Relaxed structures: Pnma BiF3(010) on P4/nbm BaAl2Te4(100)

2 cells of BiF3(010) on 1 of BaAl2Te4(100), with [100] along [001]; the film is strained by −0.9% and −2.2% in the plane and +1.3% along its normal. The learned potential PET-MAD placed the film on the substrate, for up to three pairs of terminations. DFT then relaxed up to 6 Å on each side of the interface, with the rest of the substrate held and the rest of the film rigid, and the same atoms of each slab alone.

The strained slab of Pnma BiF3(010) alone (24 Bi and 72 F atoms), relaxed in r2SCAN+rVV10:
96
Lattice="6.7176 0 0 0 8.5429 0 0 0 34.56" pbc="T T F"
F 6.435 4.503 6.904
F 3.075 8.227 6.9
F 6.018 0.905 7.197
F 2.668 3.279 7.198
F 3.903 5.504 7.912
F 0.542 7.215 7.914
Bi 1.455 0.701 8.302
Bi 4.817 3.48 8.306
Bi 1.43 4.874 8.262
Bi 4.787 7.847 8.258
F 3.886 1.255 8.807
F 0.528 2.926 8.812
F 6.039 5.05 9.463
F 2.673 7.672 9.454
F 6.348 0.415 9.683
F 2.991 3.765 9.688
F 1.751 1.344 10.606
F 5.109 2.843 10.606
F 1.545 5.667 10.605
F 4.901 7.041 10.591
F 4.048 0.743 11.9
Bi 6.424 1.311 11.899
Bi 3.064 2.873 11.902
F 0.691 3.443 11.904
Bi 6.378 5.571 11.906
Bi 3.021 7.155 11.902
F 3.943 5.045 11.982
F 0.586 7.684 11.967
F 1.645 1.423 13.211
F 5.008 2.771 13.198
F 1.645 5.694 13.211
F 5.008 7.042 13.198
F 6.17 0.623 14.206
F 2.808 3.543 14.219
F 6.17 4.895 14.206
F 2.808 7.815 14.219
Bi 1.434 0.744 15.519
F 3.832 1.298 15.522
F 0.454 2.872 15.52
Bi 4.796 3.434 15.516
Bi 1.434 5.016 15.519
F 3.832 5.569 15.522
F 0.454 7.144 15.52
Bi 4.796 7.705 15.516
F 6.163 0.632 16.825
F 2.811 3.552 16.821
F 6.163 4.904 16.825
F 2.811 7.824 16.821
F 1.654 1.414 17.829
F 5.008 2.773 17.834
F 1.654 5.686 17.829
F 5.008 7.044 17.834
F 3.98 0.757 19.139
Bi 6.383 1.304 19.136
Bi 3.021 2.894 19.134
F 0.647 3.441 19.146
F 3.98 5.028 19.139
Bi 6.383 5.576 19.136
Bi 3.021 7.166 19.134
F 0.647 7.712 19.146
F 1.645 1.423 20.449
F 5.008 2.771 20.437
F 1.645 5.694 20.449
F 5.008 7.042 20.437
F 6.17 0.623 21.444
F 6.17 4.895 21.444
F 2.808 3.543 21.458
F 2.808 7.815 21.458
Bi 1.417 0.743 22.762
F 3.821 1.292 22.753
F 0.463 2.883 22.757
Bi 4.774 3.432 22.767
Bi 1.417 5.014 22.762
F 3.821 5.564 22.753
F 0.463 7.154 22.757
Bi 4.774 7.704 22.767
F 6.173 0.644 24.067
F 2.819 3.535 24.072
F 6.173 4.915 24.067
F 2.819 7.807 24.072
F 1.632 1.438 25.069
F 4.992 2.743 25.069
F 1.632 5.709 25.069
F 4.992 7.014 25.069
F 3.956 0.727 26.336
F 0.597 3.453 26.339
F 3.956 4.998 26.336
F 0.597 7.725 26.339
Bi 6.453 1.388 26.404
Bi 3.092 2.792 26.409
Bi 6.453 5.66 26.404
Bi 3.092 7.063 26.409
F 1.592 1.469 27.693
F 4.95 2.705 27.695
F 1.592 5.74 27.693
F 4.95 6.977 27.695
